Relaxed surfaces of LiPN2 (I-42d)

Miller indices refer to the conventional cell with roughly a = 4.5 Å, c = 7.1 Å. A slab's termination, or an adsorbate's site, needn't be the most stable one. Unless it was free, the lattice is the bulk crystal's, which may come from another functional.

A (110) slab (8 Li, 16 N and 8 P atoms), relaxed in r2SCAN:
32
Lattice="4.8367 0 0 -0.5996 4.7994 0 0 0 25.7849" pbc="T T F"
N 0.502 1.948 6.937
Li -0.574 4.785 7.103
P 1.797 2.428 7.561
N 2.351 3.948 7.583
N 2.692 1.578 8.617
Li 4.428 2.466 8.799
P 1.851 4.777 8.897
N 0.285 4.393 9.154
N 2.706 4.4 10.245
P 0.037 0.011 10.49
Li 2.156 2.4 10.531
N 0.241 1.619 10.74
N -0.051 4.017 11.832
Li 2.456 0.011 12.101
P -0.257 2.411 12.086
N 3.016 2.003 12.36
N 0.598 2.003 13.425
Li 0.038 0.011 13.684
P 2.162 2.411 13.699
N 2.367 4.017 13.953
N 2.659 1.619 15.045
P 2.455 0.011 15.295
Li -0.262 2.4 15.254
N 0.288 4.4 15.54
N 2.703 4.393 16.631
P -0.567 4.777 16.888
Li 2.01 2.466 16.986
N 0.273 1.578 17.168
P 4.216 2.428 18.224
N -0.067 3.948 18.202
Li 1.844 4.785 18.682
N 2.92 1.948 18.848

A (101) slab (6 Li, 12 N and 6 P atoms), relaxed in r2SCAN with the first 8 atoms held:
24
Lattice="4.527 0 0 -2.2635 4.2744 0 0 0 24.7879" pbc="T T F"
Li 0 0.678 10.87
N 0.763 3.585 11.35
Li 2.264 2.216 11.83
N 1.132 0.653 12.623
P 0 3.754 12.79
N -0.763 2.386 13.27
P 0 1.018 13.75
N 1.132 4.119 13.918
Li 0.021 2.908 7.143
N 3.085 1.732 7.515
Li -0.121 0.331 8.128
N 1.129 3.02 8.799
P 2.314 1.852 8.883
N 1.497 0.491 9.417
P -0.022 3.392 9.897
N -1.155 2.237 10.14
Li 2.228 2.512 14.55
N 0.765 1.187 15.206
Li -0.021 4.105 15.672
N -1.087 2.527 16.498
P 0.026 1.324 16.653
N 1.495 4.256 17.096
P 2.134 2.838 17.361
N 1.147 1.685 17.756

A (100) slab (10 Li, 20 N and 10 P atoms), relaxed in r2SCAN:
40
Lattice="4.527 0 0 0 7.2517 0 0 0 25.3775" pbc="T T F"
Li 2.093 6.213 6.425
N 3.9 6.59 6.911
N 1.188 4.678 7.383
Li 4.152 0.986 7.867
P 4.491 5.674 7.999
P 2.095 3.976 8.444
N 3.51 4.51 8.82
N 1.517 2.763 9.265
N 0.718 6.407 9.292
N 3.428 1.017 9.688
P 0.007 0.079 10.411
P 2.295 1.867 10.437
Li 4.504 3.663 10.399
Li 2.225 5.752 10.479
N 1.157 0.97 11.187
N 3.021 2.818 11.557
N 3.762 6.447 11.57
N 1.132 4.628 11.914
Li 2.264 0.103 12.689
Li 0 1.876 12.689
P 2.264 3.729 12.689
P 0 5.533 12.689
N 3.395 4.628 13.463
N 1.506 2.818 13.821
N 0.765 6.447 13.808
N 3.37 0.97 14.19
P 2.232 1.867 14.94
Li 2.302 5.752 14.899
P 4.52 0.079 14.966
Li 0.023 3.663 14.978
N 1.099 1.017 15.689
N 3.01 2.763 16.112
N 3.809 6.407 16.085
N 1.017 4.51 16.557
P 2.432 3.976 16.933
P 0.036 5.674 17.378
Li 0.375 0.986 17.511
N 3.339 4.678 17.995
N 0.627 6.59 18.467
Li 2.434 6.213 18.953

A (211) slab (12 Li, 24 N and 12 P atoms), relaxed in r2SCAN with the first 19 atoms held:
48
Lattice="4.8367 0 0 -1.519 7.8787 0 0 0 25.7711" pbc="T T F"
N 3.225 2.163 10.93
Li 3.318 6.578 10.856
N 1.406 7.411 10.941
P 3.018 3.735 11.344
N 1.452 4.211 11.27
P 2.718 0.892 11.831
N 1.152 1.156 12.234
Li 0.899 5.928 12.319
Li 0.6 3.085 12.806
N 3.525 3.917 12.891
N -1.012 6.549 12.88
N 3.57 0.717 13.22
P 0.3 0.242 13.294
P 3.318 5.278 13.781
N 1.751 5.541 14.184
Li 3.018 2.435 14.269
N 0.807 0.424 14.841
N 1.107 3.055 14.83
Li 1.199 7.47 14.756
Li 2.471 1.72 7.036
N 0.498 1.367 7.074
N 3.507 3.451 7.093
P -0.08 2.815 7.657
P -0.01 0.219 8.062
N 3.259 0.23 8.278
Li 2.813 4.714 8.391
N 0.806 3.112 8.951
N 1.129 5.668 8.993
N -0.654 7.64 9.304
P 0.938 7.198 9.403
P 0.58 4.442 9.907
N 3.853 4.674 10.279
Li 0.362 1.709 10.465
P 0.902 4.604 15.239
N -0.661 5.11 15.156
P 0.586 1.792 15.762
N 3.848 2.057 16.102
Li 3.431 6.796 16.196
N 1.393 4.862 16.782
N 1.687 7.478 16.912
Li 3.383 4.287 16.986
N 1.428 1.619 17.132
P 3.019 1.273 17.319
P 0.782 6.241 17.388
N -0.578 6.229 18.076
Li 0.509 2.494 18.627
N 3.635 1.581 18.723
Li 3.255 7.789 18.685
